Relaxed crystal structures

Na2ZnTiSe4 (I-4), relaxed in r2SCAN+rVV10:
{"group": "I-4", "cell": {"a": 6.521, "c": 10.141}, "sites": [["Na", "2a", 0, 0, 0], ["Na", "2c", 0, 0.5, 0.25], ["Zn", "2b", 0, 0, 0.5], ["Ti", "2d", 0, 0.5, 0.75], ["Se", "8g", 0.1921, 0.2548, 0.6262]]}

K2ZnTiSe4 (I-4), relaxed in r2SCAN+rVV10:
{"group": "I-4", "cell": {"a": 7.277, "c": 8.802}, "sites": [["K", "2a", 0, 0, 0], ["K", "2c", 0, 0.5, 0.25], ["Zn", "2b", 0, 0, 0.5], ["Ti", "2d", 0, 0.5, 0.75], ["Se", "8g", 0.1582, 0.2607, 0.6175]]}

Cs2ZnTiSe4 (I-4), relaxed in r2SCAN+rVV10:
{"group": "I-4", "cell": {"a": 7.603, "c": 9.121}, "sites": [["Cs", "2a", 0, 0, 0], ["Cs", "2c", 0, 0.5, 0.25], ["Zn", "2b", 0, 0, 0.5], ["Ti", "2d", 0, 0.5, 0.75], ["Se", "8g", 0.1269, 0.2599, 0.6185]]}

K2ZnTiSe4 (C2), relaxed in r2SCAN+rVV10:
{"group": "C2", "cell": {"a": 7.47, "b": 11.636, "c": 5.838, "beta": 115.24}, "sites": [["Ti", "2a", 0, 0, 0], ["Zn", "2b", 0, 0.0108, 0.5], ["K", "2a", 0, 0.3659, 0], ["K", "2b", 0, 0.6434, 0.5], ["Se", "4c", 0.207, 0.1189, 0.88], ["Se", "4c", 0.2034, 0.8887, 0.3613]]}

NaZnScSe3 (R3m), relaxed in r2SCAN:
{"group": "R3m", "cell": {"a": 3.946, "c": 30.73}, "sites": [["Se", "3a", 0, 0, 0], ["Zn", "3a", 0, 0, 0.3636], ["Se", "3a", 0, 0, 0.443], ["Sc", "3a", 0, 0, 0.8237], ["Se", "3a", 0, 0, 0.2063], ["Na", "3a", 0, 0, 0.6015]]}

K2ZnTiSe4 (C222), relaxed in r2SCAN+rVV10:
{"group": "C222", "cell": {"a": 5.544, "b": 13.724, "c": 5.538}, "sites": [["Ti", "2a", 0, 0, 0], ["Zn", "2c", 0.5, 0, 0.5], ["K", "4k", 0.25, 0.25, 0.7437], ["Se", "8l", 0.2441, 0.1053, 0.2428]]}

Cs2ZnTiSe4 (C222), relaxed in r2SCAN+rVV10:
{"group": "C222", "cell": {"a": 5.681, "b": 14.79, "c": 5.675}, "sites": [["Ti", "2a", 0, 0, 0], ["Zn", "2c", 0.5, 0, 0.5], ["Cs", "4k", 0.25, 0.25, 0.7428], ["Se", "8l", 0.2437, 0.0944, 0.2419]]}

Rb2ZnTiSe4 (C2), relaxed in r2SCAN:
{"group": "C2", "cell": {"a": 7.64, "b": 12.294, "c": 5.892, "beta": 113.02}, "sites": [["Ti", "2a", 0, 0, 0], ["Zn", "2b", 0, 0.0073, 0.5], ["Rb", "2a", 0, 0.3614, 0], ["Rb", "2b", 0, 0.6448, 0.5], ["Se", "4c", 0.1977, 0.1117, 0.8655], ["Se", "4c", 0.1947, 0.8932, 0.3461]]}

Li3Zn4TaSe8 (P-4), relaxed in r2SCAN:
{"group": "P-4", "cell": {"a": 5.796, "c": 11.324}, "sites": [["Ta", "1a", 0, 0, 0], ["Li", "1c", 0.5, 0.5, 0], ["Li", "2g", 0, 0.5, 0.2513], ["Zn", "2g", 0, 0.5, 0.7228], ["Zn", "1b", 0, 0, 0.5], ["Zn", "1d", 0.5, 0.5, 0.5], ["Se", "4h", 0.2529, 0.2236, 0.1234], ["Se", "4h", 0.2483, 0.7451, 0.3775]]}

K2ZnTiSe4 (P21), relaxed in r2SCAN+rVV10:
{"group": "P2_1", "cell": {"a": 8.048, "b": 6.934, "c": 8.627, "beta": 103.45}, "sites": [["Ti", "2a", 0.2888, 0.152, 0.1561], ["Zn", "2a", 0.7898, 0.1456, 0.1572], ["Se", "2a", 0.2721, 0.4815, 0.0961], ["Se", "2a", 0.7743, 0.4895, 0.0867], ["Se", "2a", 0.0837, 0.0891, 0.3212], ["Se", "2a", 0.5767, 0.0916, 0.3202], ["K", "2a", 0.0908, 0.6104, 0.3684], ["K", "2a", 0.592, 0.6138, 0.3605]]}

BaZnS2 (Cmc21), relaxed in r2SCAN+rVV10:
{"group": "Cmc2_1", "cell": {"a": 4.022, "b": 13.861, "c": 7.01}, "sites": [["Zn", "4a", 0, 0.1117, 0.15], ["S", "4a", 0, 0.0048, 0.4063], ["S", "4a", 0, 0.6995, 0.1368], ["Ba", "4a", 0, 0.623, 0.6624]]}

Ba2CdZnS4 (Cm), relaxed in r2SCAN+rVV10:
{"group": "Cm", "cell": {"a": 14.01, "b": 4.092, "c": 7.203, "beta": 88.56}, "sites": [["Zn", "2a", 0.109, 0, 0.145], ["Cd", "2a", 0.8711, 0, 0.6583], ["S", "2a", 0.0044, 0, 0.4018], ["S", "2a", 0.9855, 0, 0.9183], ["S", "2a", 0.6949, 0, 0.1068], ["S", "2a", 0.2746, 0, 0.5983], ["Ba", "2a", 0.6065, 0, 0.6672], ["Ba", "2a", 0.3721, 0, 0.1776]]}

BaZnSe2 (Cmc21), relaxed in r2SCAN:
{"group": "Cmc2_1", "cell": {"a": 4.198, "b": 14.383, "c": 7.474}, "sites": [["Zn", "4a", 0, 0.1131, 0.15], ["Se", "4a", 0, 0.0119, 0.4151], ["Se", "4a", 0, 0.7029, 0.1182], ["Ba", "4a", 0, 0.6201, 0.6816]]}

Ba2HgZnS4 (P21), relaxed in r2SCAN:
{"group": "P2_1", "cell": {"a": 8.232, "b": 7.281, "c": 7.335, "beta": 106.25}, "sites": [["Hg", "2a", 0.3132, 0.15, 0.2572], ["Zn", "2a", 0.8095, 0.1395, 0.2399], ["S", "2a", 0.255, 0.4021, 0.0076], ["S", "2a", 0.7569, 0.387, 0.0369], ["S", "2a", 0.0891, 0.0798, 0.4192], ["S", "2a", 0.6202, 0.082, 0.4228], ["Ba", "2a", 0.0556, 0.6625, 0.2232], ["Ba", "2a", 0.5574, 0.6593, 0.2298]]}

Ba2MgZnS4 (Cm), relaxed in r2SCAN+rVV10:
{"group": "Cm", "cell": {"a": 13.981, "b": 4.072, "c": 7.086, "beta": 89.22}, "sites": [["Zn", "2a", 0.11, 0, 0.148], ["Mg", "2a", 0.8841, 0, 0.6534], ["S", "2a", 0.0045, 0, 0.4052], ["S", "2a", 0.9929, 0, 0.912], ["S", "2a", 0.6977, 0, 0.1279], ["S", "2a", 0.291, 0, 0.6275], ["Ba", "2a", 0.6182, 0, 0.6631], ["Ba", "2a", 0.3743, 0, 0.1686]]}
